Relaxed structures: Im-3m V(110) on Fd-3m Ca2Nb2O7(110)

12 cells of V(110) on 1 of Ca2Nb2O7(110), with [1-12] along [1-10]; the film is strained by +0.9% and +0.9% in the plane and −1.3% along its normal. The learned potential PET-MAD placed the film on the substrate, for up to three pairs of terminations. DFT then relaxed up to 6 Å on each side of the interface, with the rest of the substrate held and the rest of the film rigid, and the same atoms of each slab alone.

The interface (Ca20Nb20O70V72), relaxed in r2SCAN+rVV10:
182
Lattice="7.3645 0 0 0 10.415 0 0 0 43.2" pbc="T T F"
O 1.492 2.868 6.569
O 5.863 2.868 6.577
Nb 7.36 3.786 7.069
Ca 3.673 4.006 7.125
O 1.39 5.416 7.338
O 5.986 5.421 7.338
O 3.684 6.147 8.527
Ca 1.875 1.319 8.778
Ca 5.483 1.318 8.78
O 3.678 2.783 8.847
O 0 7.291 8.801
O 3.681 10.117 8.837
O 0.001 3.284 8.879
Nb 1.745 6.417 8.893
Nb 5.614 6.416 8.895
O 7.363 0.307 9.047
O 2.253 7.931 10.05
O 5.115 7.932 10.052
O 1.471 5.232 10.286
O 5.891 5.231 10.287
Nb 3.682 9.238 10.431
Ca 0.001 9.172 10.588
Nb 0 3.808 10.769
Ca 3.682 3.805 10.811
O 2.259 0.065 11.106
O 5.102 0.066 11.109
O 1.462 2.675 11.082
O 5.9 2.676 11.079
O 0 0.596 12.513
Nb 1.841 1.302 12.513
Nb 5.523 1.302 12.513
O 3.682 2.008 12.513
O 0 4.612 12.513
O 3.682 5.207 12.513
Ca 1.841 6.509 12.513
Ca 5.523 6.509 12.513
O 0 7.811 12.513
O 3.682 8.407 12.513
O 2.262 0 13.933
O 5.102 0 13.933
O 1.42 2.604 13.933
O 5.945 2.604 13.933
Nb 0 3.906 14.355
Ca 3.682 3.906 14.355
Ca 0 9.113 14.355
Nb 3.682 9.113 14.355
O 1.42 5.207 14.776
O 5.945 5.207 14.776
O 2.262 7.811 14.776
O 5.102 7.811 14.776
O 0 0 16.196
Ca 1.841 1.302 16.196
Ca 5.523 1.302 16.196
O 3.682 2.604 16.196
O 0 3.2 16.196
O 3.682 5.803 16.196
Nb 1.841 6.509 16.196
Nb 5.523 6.509 16.196
O 0 7.215 16.196
O 3.682 9.819 16.196
O 1.42 5.207 17.616
O 5.945 5.207 17.616
O 2.262 7.811 17.616
O 5.102 7.811 17.616
Nb 0 3.906 18.037
Ca 3.682 3.906 18.037
Ca 0 9.113 18.037
Nb 3.682 9.113 18.037
O 2.262 0 18.458
O 5.102 0 18.458
O 1.42 2.604 18.458
O 5.945 2.604 18.458
O 3.667 1.978 19.776
O 3.696 5.314 19.815
Ca 1.901 6.687 19.828
Ca 5.492 6.651 19.787
O 7.338 0.556 19.917
Nb 1.792 1.23 19.875
Nb 5.462 1.259 19.894
O 0.041 4.794 19.892
O 7.347 7.896 19.916
O 3.703 8.492 19.921
O 1.497 2.705 21.144
O 5.911 2.766 21.107
Ca 3.619 3.715 21.277
O 2.211 0.045 21.363
O 5.082 0.085 21.419
Nb 0.013 3.925 21.64
Ca 7.321 9.155 21.691
Nb 3.636 9.051 22.004
O 2.212 7.73 22.057
O 5.17 7.974 22.367
O 6.22 5.194 22.654
O 1.685 4.963 22.768
O 3.76 2.549 23.123
Ca 1.905 1.4 23.33
O 7.346 2.759 23.257
Ca 5.54 1.358 23.42
Nb 1.645 6.903 23.841
O 0.08 8.053 23.802
O 3.255 9.68 23.805
Nb 5.854 6.831 23.993
O 0.083 0.208 24.123
Ca 3.6 4.333 24.216
Nb 0.252 4.44 24.291
O 3.817 6.661 24.486
O 5.793 5.069 25.198
O 1.743 3.02 25.361
O 1.736 5.492 25.367
O 5.884 2.436 25.498
V 2.713 9.673 25.753
V 0.161 0.052 25.861
V 0.078 8.152 25.995
V 2.535 7.152 26.258
V 4.91 6.458 26.374
V 5.016 9.011 26.418
V 0.033 5.659 26.483
V 5.009 1.203 26.605
V 2.594 1.73 26.564
V 0.151 2.729 26.559
V 5.114 3.856 26.655
V 2.487 4.391 26.779
V 1.318 8.933 28.26
V 6.25 9.765 28.332
V 3.73 0.153 28.448
V 1.267 1.021 28.423
V 6.228 7.289 28.431
V 3.759 8.117 28.373
V 1.334 6.443 28.523
V 6.192 1.937 28.607
V 3.767 2.788 28.578
V 1.283 3.73 28.597
V 6.209 4.635 28.568
V 3.795 5.539 28.551
V 0.102 0.215 30.467
V 0.069 5.523 30.542
V 2.541 7.261 30.506
V 0.081 8.114 30.458
V 4.993 8.962 30.483
V 2.526 9.785 30.479
V 5.003 1.094 30.567
V 2.539 1.934 30.568
V 0.099 2.839 30.58
V 4.993 3.746 30.599
V 2.541 4.619 30.578
V 4.988 6.397 30.555
V 3.774 0.274 32.579
V 1.319 1.142 32.579
V 6.228 2.01 32.579
V 3.774 2.878 32.579
V 1.319 3.745 32.579
V 6.228 4.614 32.579
V 3.774 5.481 32.579
V 1.319 6.349 32.579
V 6.228 7.217 32.579
V 3.774 8.085 32.579
V 1.319 8.953 32.579
V 6.228 9.821 32.579
V 0.088 0.268 34.693
V 4.997 1.135 34.693
V 2.543 2.003 34.693
V 0.088 2.871 34.693
V 4.997 3.739 34.693
V 2.543 4.607 34.693
V 0.088 5.475 34.693
V 4.997 6.343 34.693
V 2.543 7.211 34.693
V 0.088 8.079 34.693
V 4.997 8.947 34.693
V 2.543 9.815 34.693
V 3.769 0.262 36.627
V 1.314 1.13 36.627
V 6.224 1.998 36.627
V 3.769 2.866 36.627
V 1.314 3.734 36.627
V 6.224 4.602 36.627
V 3.769 5.47 36.627
V 1.314 6.337 36.627
V 6.224 7.205 36.627
V 3.769 8.073 36.627
V 1.314 8.941 36.627
V 6.224 9.809 36.627

The strained slab of Im-3m V(110) alone (V72), relaxed in r2SCAN+rVV10:
72
Lattice="7.3645 0 0 0 10.415 0 0 0 24" pbc="T T F"
V 0.127 0.285 6.965
V 5.037 1.153 6.965
V 2.582 2.021 6.965
V 0.127 2.888 6.965
V 5.037 3.756 6.965
V 2.582 4.624 6.965
V 0.127 5.492 6.965
V 5.037 6.36 6.965
V 2.582 7.228 6.965
V 0.127 8.096 6.965
V 5.037 8.964 6.965
V 2.582 9.832 6.965
V 3.81 0.285 8.914
V 1.355 1.153 8.914
V 6.265 2.021 8.914
V 3.81 2.889 8.914
V 1.355 3.757 8.914
V 6.265 4.624 8.914
V 3.81 5.492 8.914
V 1.355 6.36 8.914
V 6.265 7.228 8.914
V 3.81 8.096 8.914
V 1.355 8.964 8.914
V 6.265 9.832 8.914
V 0.128 0.285 10.984
V 5.038 1.153 10.984
V 2.583 2.021 10.984
V 0.128 2.889 10.984
V 5.038 3.757 10.984
V 2.583 4.625 10.984
V 0.128 5.493 10.984
V 5.038 6.361 10.984
V 2.583 7.229 10.984
V 0.128 8.097 10.984
V 5.038 8.965 10.984
V 2.583 9.833 10.984
V 3.809 0.286 13.026
V 1.355 1.154 13.026
V 6.264 2.022 13.026
V 3.809 2.89 13.026
V 1.355 3.758 13.026
V 6.264 4.626 13.026
V 3.809 5.494 13.026
V 1.355 6.361 13.026
V 6.264 7.229 13.026
V 3.809 8.097 13.026
V 1.355 8.965 13.026
V 6.264 9.833 13.026
V 0.124 0.28 15.14
V 5.033 1.148 15.14
V 2.578 2.016 15.14
V 0.124 2.884 15.14
V 5.033 3.751 15.14
V 2.578 4.619 15.14
V 0.124 5.487 15.14
V 5.033 6.355 15.14
V 2.578 7.223 15.14
V 0.124 8.091 15.14
V 5.033 8.959 15.14
V 2.578 9.827 15.14
V 3.805 0.274 17.074
V 1.35 1.142 17.074
V 6.26 2.01 17.074
V 3.805 2.878 17.074
V 1.35 3.746 17.074
V 6.26 4.614 17.074
V 3.805 5.482 17.074
V 1.35 6.349 17.074
V 6.26 7.217 17.074
V 3.805 8.085 17.074
V 1.35 8.953 17.074
V 6.26 9.821 17.074
